Relaxed surfaces of Ba2Ge2Te5 (Pna21)

Miller indices refer to the conventional cell with roughly a = 13.6 Å, b = 9.3 Å, c = 10.1 Å. A slab's termination, or an adsorbate's site, needn't be the most stable one. Unless it was free, the lattice is the bulk crystal's, which may come from another functional.

A (011) slab (16 Ba, 16 Ge and 40 Te atoms), relaxed in r2SCAN+rVV10 with the first 24 atoms held:
72
Lattice="13.4262 0 0 0 13.5909 0 0 0 28.34" pbc="T T F"
Ba 4.487 6.346 11.694
Ba 2.226 13.142 11.694
Te 6.654 3.66 12.292
Te 0.06 10.455 12.292
Te 1.089 6.548 12.722
Te 5.625 13.343 12.722
Ge 12.575 2.923 13.234
Ge 7.564 9.718 13.234
Te 12.338 0.361 13.382
Te 7.802 7.156 13.382
Te 10.585 4.537 13.601
Te 9.555 11.332 13.601
Ba 8.939 1.369 13.667
Ba 11.2 8.165 13.667
Ba 4.283 2.529 14.673
Ba 2.43 9.325 14.673
Te 0.74 3.508 15.226
Te 5.973 10.303 15.226
Te 3.872 6.117 15.315
Te 2.841 12.913 15.315
Te 7.453 4.414 16.209
Te 12.686 11.209 16.209
Te 6.773 0.554 16.296
Te 13.367 7.35 16.296
Ba 2.756 3.2 8.255
Te 6.227 4.017 8.277
Ba 3.957 9.996 8.255
Te 0.486 10.813 8.277
Te 2.846 6.698 8.629
Te 3.867 13.494 8.629
Te 0.022 1.108 9.434
Te 12.726 4.964 9.434
Te 6.691 7.904 9.434
Te 7.414 11.76 9.434
Ge 7.018 2.368 10.049
Ge 13.121 9.164 10.049
Te 9.566 1.898 10.087
Te 10.573 8.693 10.087
Ge 5.895 0.17 10.192
Ge 0.818 6.966 10.192
Ba 9.079 5.451 10.395
Ba 11.06 12.247 10.395
Ge 0.266 3.115 11.026
Ge 6.448 9.911 11.026
Te 2.841 3.138 11.575
Te 3.872 9.934 11.575
Te 10.549 1.352 16.91
Ge 13.155 1.757 16.892
Te 9.59 8.148 16.91
Ge 6.984 8.552 16.892
Ge 5.864 6.348 16.98
Ge 0.849 13.143 16.98
Ba 11.029 4.842 17.162
Ba 9.11 11.637 17.162
Ge 6.368 2.649 17.782
Ge 0.345 9.444 17.782
Te 3.849 2.543 18.267
Te 2.864 9.339 18.267
Ba 2.309 5.785 18.381
Ba 4.404 12.581 18.381
Te 0.086 3.159 19.07
Te 6.627 9.954 19.07
Te 5.633 5.932 19.508
Te 1.08 12.728 19.508
Ge 7.835 2.399 19.744
Ge 12.304 9.194 19.744
Ba 11.369 0.743 20.214
Ba 8.771 7.538 20.214
Te 7.892 0.03 20.517
Te 9.642 3.974 20.486
Te 12.247 6.825 20.517
Te 10.497 10.769 20.486

A (010) slab (16 Ba, 16 Ge and 40 Te atoms), relaxed in r2SCAN+rVV10:
72
Lattice="9.9934 0 0 0 13.4262 0 0 0 33.3244" pbc="T T F"
Te 0.043 12.052 7.805
Te 4.663 12.657 8.092
Te 7.178 2.947 8.204
Te 2.59 2.86 8.608
Te 7.309 6.684 8.96
Ge 6.645 0.672 9.125
Ba 9.756 8.94 9.237
Ba 4.983 9.118 9.394
Ge 8.489 12.605 9.678
Ge 3.379 0.8 9.764
Te 2.379 6.77 10.055
Ba 9.732 4.233 10.25
Ba 5.1 4.521 10.511
Te 7.544 10.658 11.141
Te 2.221 10.511 11.246
Ge 1.946 13.085 11.411
Te 9.573 0.724 11.539
Te 5.434 0.993 11.488
Te 5.605 7.733 12.514
Ge 1.949 6.391 12.637
Te 9.552 7.478 12.732
Te 2.233 3.826 12.864
Te 7.65 3.877 13.2
Ba 5.003 11.128 13.522
Te 2.554 0.112 13.913
Ba 9.887 11.033 13.86
Ge 3.581 7.552 14.092
Ge 8.587 5.866 14.56
Te 7.376 13.364 14.794
Ba 4.888 2.525 14.945
Ba 0.042 2.202 15.242
Te 2.62 9.506 15.529
Te 7.243 9.596 15.81
Te 4.505 5.998 15.988
Ge 6.926 7.015 15.991
Te 0.582 5.601 16.177
Te 0.582 12.314 17.148
Ge 6.926 0.302 17.334
Te 4.505 12.711 17.337
Te 7.243 2.883 17.515
Te 2.62 2.793 17.796
Ba 0.042 8.915 18.082
Ba 4.888 9.238 18.379
Te 7.376 6.651 18.53
Ge 8.587 12.579 18.765
Ge 3.581 0.839 19.232
Te 2.554 6.825 19.412
Ba 9.887 4.32 19.464
Ba 5.003 4.415 19.803
Te 7.65 10.59 20.124
Te 2.233 10.539 20.46
Te 9.552 0.765 20.593
Ge 1.949 13.104 20.687
Te 5.605 1.019 20.81
Te 9.573 7.438 21.785
Te 5.434 7.706 21.836
Ge 1.946 6.372 21.913
Te 2.221 3.798 22.078
Te 7.544 3.945 22.184
Ba 5.1 11.234 22.813
Ba 9.732 10.946 23.074
Te 2.379 0.057 23.27
Ge 8.489 5.892 23.646
Ge 3.379 7.513 23.56
Ba 4.983 2.405 23.931
Ba 9.756 2.227 24.087
Ge 6.645 7.385 24.199
Te 7.309 13.397 24.364
Te 2.59 9.573 24.716
Te 7.178 9.66 25.121
Te 4.663 5.944 25.232
Te 0.043 5.339 25.519

A (011) slab (16 Ba, 16 Ge and 40 Te atoms), relaxed in r2SCAN+rVV10 with the first 24 atoms held:
72
Lattice="13.4262 0 0 0 13.5909 0 0 0 29.3459" pbc="T T F"
Te 2.887 3.121 12.412
Te 3.826 9.916 12.412
Ba 4.487 6.346 12.7
Ba 2.226 13.142 12.7
Te 6.654 3.66 13.298
Te 0.06 10.455 13.298
Te 1.089 6.548 13.728
Te 5.625 13.343 13.728
Ge 12.575 2.923 14.24
Ge 7.564 9.718 14.24
Te 12.338 0.361 14.388
Te 7.802 7.156 14.388
Te 10.585 4.537 14.606
Te 9.555 11.332 14.606
Ba 8.939 1.369 14.673
Ba 11.2 8.165 14.673
Ba 4.283 2.529 15.679
Ba 2.43 9.325 15.679
Te 0.74 3.508 16.232
Te 5.973 10.303 16.232
Te 3.872 6.117 16.321
Te 2.841 12.913 16.321
Te 7.453 4.414 17.215
Te 12.686 11.209 17.215
Ba 10.774 2.913 8.637
Te 7.09 3.762 8.947
Ba 3.257 3.14 9.186
Ba 4.001 9.922 9.165
Te 0.56 10.824 9.21
Te 2.834 6.593 9.555
Te 3.926 13.427 9.578
Te 0.009 1.262 10.146
Te 6.715 7.878 10.372
Te 7.453 11.707 10.379
Te 12.535 5.149 10.509
Te 10.64 8.703 10.949
Ge 13.184 9.214 11.019
Ge 7.093 2.293 11.099
Ge 5.933 0.08 11.21
Ge 0.887 7.026 11.225
Te 9.631 1.726 11.36
Ba 11.096 12.147 11.508
Ba 9.062 5.598 11.623
Ge 0.25 3.187 11.958
Ge 6.44 9.875 12.013
Te 6.794 0.486 17.277
Te 13.355 7.295 17.281
Te 10.505 1.438 17.802
Ge 13.098 1.736 17.937
Te 9.611 8.213 17.884
Ge 7.02 8.571 17.915
Ge 5.876 6.363 17.978
Ge 0.855 13.143 18.02
Ba 11.02 4.827 18.316
Ba 9.279 11.818 18.556
Ge 6.399 2.597 18.783
Ge 0.322 9.412 18.788
Te 3.844 2.557 19.188
Te 2.859 9.316 19.209
Ba 2.272 5.761 19.438
Ba 4.432 12.614 19.475
Te 0.12 3.104 20.039
Te 6.656 9.949 20.075
Te 5.593 5.963 20.474
Te 1.144 12.717 20.472
Ge 7.922 2.26 20.688
Ge 12.264 9.051 20.734
Ba 8.786 7.469 21.258
Te 12.299 6.642 21.388
Te 9.538 3.97 21.482
Te 7.621 13.53 21.468
Te 10.569 10.581 21.65

A (100) slab (8 Ba, 8 Ge and 20 Te atoms), relaxed in r2SCAN+rVV10:
36
Lattice="9.2112 0 0 0 9.9934 0 0 0 28.2878" pbc="T T F"
Te 5.67 7.897 7.663
Te 6.092 2.043 7.897
Ba 8.641 9.781 8.567
Ba 7.153 5.11 9.004
Te 2.689 0.58 9.673
Ge 4.379 8.668 9.742
Te 3.406 4.508 9.849
Ge 6.385 1.893 10.443
Te 0.524 7.111 10.476
Te 8.924 2.502 10.731
Ge 3.104 6.874 10.94
Te 6.284 9.465 11.448
Ge 4.935 3.501 11.682
Te 6.502 5.476 12.278
Ba 0.872 9.879 12.79
Ba 0.643 4.792 13.26
Te 3.184 7.208 13.537
Te 3.489 2.527 13.577
Te 8.095 7.524 14.711
Te 7.789 2.211 14.751
Ba 5.249 9.789 15.028
Ba 5.478 4.882 15.497
Te 1.897 0.479 16.01
Ge 0.329 8.498 16.606
Te 1.678 4.468 16.84
Ge 7.71 1.877 17.348
Te 4.318 7.498 17.557
Te 5.13 2.114 17.811
Ge 1.78 6.89 17.845
Te 8.012 9.505 18.439
Ge 8.984 3.671 18.546
Te 7.295 5.577 18.614
Ba 2.547 0.113 19.284
Ba 4.036 4.784 19.721
Te 1.487 7.039 20.391
Te 1.065 2.9 20.625

A (101) slab (16 Ba, 16 Ge and 40 Te atoms), relaxed in r2SCAN+rVV10 with the first 32 atoms held:
72
Lattice="9.2112 0 0 0 16.7371 0 0 0 31.6027" pbc="T T F"
Te 5.742 12.792 12.293
Te 6.459 8.401 12.976
Ge 7.565 1.953 13.231
Ba 0.565 6.895 13.2
Ba 3.644 15.53 13.215
Ge 2.959 9.841 13.589
Te 5.025 1.952 13.831
Te 0.419 10.416 13.76
Ge 4.379 11.755 14.235
Ba 8.646 13.777 14.306
Ba 5.567 5.347 14.565
Te 1.634 3.847 15.038
Ge 8.985 2.022 15.251
Te 3.169 7.93 15.356
Te 2.752 13.131 15.684
Te 1.137 16.602 15.686
Te 6.24 11.028 15.922
Te 6.042 15.546 15.917
Te 8.074 7.407 16.301
Te 7.357 3.016 16.984
Ba 4.041 1.51 17.208
Ba 0.961 10.145 17.223
Ge 6.252 13.305 17.239
Ge 1.646 4.455 17.597
Te 4.186 5.031 17.768
Te 8.792 13.304 17.839
Ge 0.227 6.37 18.243
Ba 5.17 8.392 18.314
Ba 8.25 16.699 18.574
Te 2.971 15.199 19.046
Ge 4.832 13.374 19.259
Te 1.436 2.545 19.364
Te 6.133 4.978 8.023
Te 7.599 1.259 8.074
Te 5.878 9.593 8.145
Te 7.344 13.71 8.805
Te 3.676 15.912 8.878
Ge 6.423 7.259 9.143
Ba 0.205 3.983 9.159
Ba 4.092 12.497 9.327
Ge 8.294 16.005 9.484
Te 8.945 7.406 9.803
Ge 1.478 15.927 10.171
Ba 5.041 2.314 10.275
Ba 8.205 10.749 10.558
Te 3.072 9.266 11.046
Ge 4.922 7.339 11.16
Te 1.408 13.576 11.446
Te 1.679 1.411 11.56
Te 3.444 5.248 11.703
Te 7.733 4.229 12.044
Te 7.275 16.375 11.964
Te 3.39 11.207 19.531
Te 1.896 7.771 19.753
Te 7.637 10.154 19.935
Te 7.611 5.693 20.008
Te 5.88 1.949 20.551
Ba 3.894 4.896 21.193
Ba 0.458 12.8 21.151
Te 6.354 14.21 21.151
Ge 7.683 7.98 21.355
Ge 2.747 15.694 21.641
Te 0.27 16.413 21.843
Ge 4.085 1.016 22.088
Ba 8.981 3.094 22.288
Ge 0.779 7.993 22.264
Ba 4.973 11.173 22.456
Te 5.475 7.716 22.623
Te 1.528 10.187 23.257
Te 2.923 13.85 23.378
Te 1.47 5.86 23.477
Te 3.163 2.616 23.734
